Relaxed structures: Ca2Ag

In Ca2Ag, a fraction x of the Ag atoms was replaced by Zn. Every composition used one cell of 12 atoms with 4 of these sites, and the atoms and the lattice relaxed.

Ca2Ag (I4/mcm), relaxed in r2SCAN (our DFT code) (doubtful: the k-mesh, or the interpolation on it, may be too coarse):
{"group": "I4/mcm", "cell": {"a": 7.526, "c": 6.569}, "sites": [["Ag", "4a", 0, 0, 0.25], ["Ca", "8h", 0.1749, 0.3251, 0]]}

Ca2Ag (I4/mcm), relaxed in PBEsol (our DFT code) (doubtful: the k-mesh, or the interpolation on it, may be too coarse):
{"group": "I4/mcm", "cell": {"a": 7.436, "c": 6.434}, "sites": [["Ag", "4a", 0, 0, 0.25], ["Ca", "8h", 0.1742, 0.3258, 0]]}

Ca2Ag (I4/mcm), relaxed in optPBE-vdW (VASP) (doubtful: the k-mesh, or the interpolation on it, may be too coarse):
{"group": "I4/mcm", "cell": {"a": 7.509, "c": 6.613}, "sites": [["Ag", "4a", 0, 0, 0.25], ["Ca", "8h", 0.1737, 0.3263, 0]]}

Ca2Ag (I4/mcm), relaxed in r2SCAN+rVV10 (our DFT code) (doubtful: the k-mesh, or the interpolation on it, may be too coarse):
{"group": "I4/mcm", "cell": {"a": 7.494, "c": 6.517}, "sites": [["Ag", "4a", 0, 0, 0.25], ["Ca", "8h", 0.1745, 0.3255, 0]]}

Ca2Ag (I4/mcm), relaxed in HSE06 (our DFT code) (doubtful: the k-mesh, or the interpolation on it, may be too coarse):
{"group": "I4/mcm", "cell": {"a": 7.659, "c": 6.558}, "sites": [["Ag", "4a", 0, 0, 0.25], ["Ca", "8h", 0.1728, 0.3272, 0]]}

Ca8ZnAg3 (P422), relaxed in PBEsol (our DFT code):
{"group": "P422", "cell": {"a": 7.391, "c": 6.527}, "sites": [["Ag", "1a", 0, 0, 0], ["Ag", "1c", 0.5, 0.5, 0], ["Ag", "1d", 0.5, 0.5, 0.5], ["Ca", "8p", 0.1746, 0.324, 0.7497], ["Zn", "1b", 0, 0, 0.5]]}

Ca4ZnAg (I422), relaxed in r2SCAN (our DFT code):
{"group": "I422", "cell": {"a": 7.449, "c": 6.716}, "sites": [["Ag", "2b", 0, 0, 0.5], ["Ca", "8j", 0.1769, 0.3231, 0.75], ["Zn", "2a", 0, 0, 0]]}

Ca4ZnAg (I422), relaxed in PBEsol (our DFT code):
{"group": "I422", "cell": {"a": 7.357, "c": 6.596}, "sites": [["Ag", "2b", 0, 0, 0.5], ["Ca", "8j", 0.1762, 0.3238, 0.75], ["Zn", "2a", 0, 0, 0]]}

Ca4ZnAg (I422), relaxed in optPBE-vdW (VASP):
{"group": "I422", "cell": {"a": 7.449, "c": 6.72}, "sites": [["Ag", "2b", 0, 0, 0.5], ["Ca", "8j", 0.1751, 0.3249, 0.75], ["Zn", "2a", 0, 0, 0]]}

Ca4ZnAg (I422), relaxed in r2SCAN+rVV10 (our DFT code):
{"group": "I422", "cell": {"a": 7.419, "c": 6.67}, "sites": [["Ag", "2b", 0, 0, 0.5], ["Ca", "8j", 0.1765, 0.3235, 0.75], ["Zn", "2a", 0, 0, 0]]}

Ca4ZnAg (I422), relaxed in HSE06 (our DFT code):
{"group": "I422", "cell": {"a": 7.571, "c": 6.744}, "sites": [["Ag", "2b", 0, 0, 0.5], ["Ca", "8j", 0.1749, 0.3251, 0.75], ["Zn", "2a", 0, 0, 0]]}

Ca2Zn (I4/mcm), relaxed in r2SCAN (our DFT code) (doubtful: the k-mesh, or the interpolation on it, may be too coarse):
{"group": "I4/mcm", "cell": {"a": 7.47, "c": 6.668}, "sites": [["Ca", "8h", 0.1762, 0.3238, 0], ["Zn", "4a", 0, 0, 0.25]]}

Ca2Zn (I4/mcm), relaxed in PBEsol (our DFT code) (doubtful: the k-mesh, or the interpolation on it, may be too coarse):
{"group": "I4/mcm", "cell": {"a": 7.373, "c": 6.56}, "sites": [["Ca", "8h", 0.1755, 0.3245, 0], ["Zn", "4a", 0, 0, 0.25]]}

Ca2Zn (I4/mcm), relaxed in r2SCAN+rVV10 (our DFT code) (doubtful: the k-mesh, or the interpolation on it, may be too coarse):
{"group": "I4/mcm", "cell": {"a": 7.44, "c": 6.632}, "sites": [["Ca", "8h", 0.1759, 0.3241, 0], ["Zn", "4a", 0, 0, 0.25]]}

Ca2Zn (I4/mcm), relaxed in HSE06 (our DFT code) (doubtful: the k-mesh, or the interpolation on it, may be too coarse):
{"group": "I4/mcm", "cell": {"a": 7.577, "c": 6.72}, "sites": [["Ca", "8h", 0.1748, 0.3252, 0], ["Zn", "4a", 0, 0, 0.25]]}
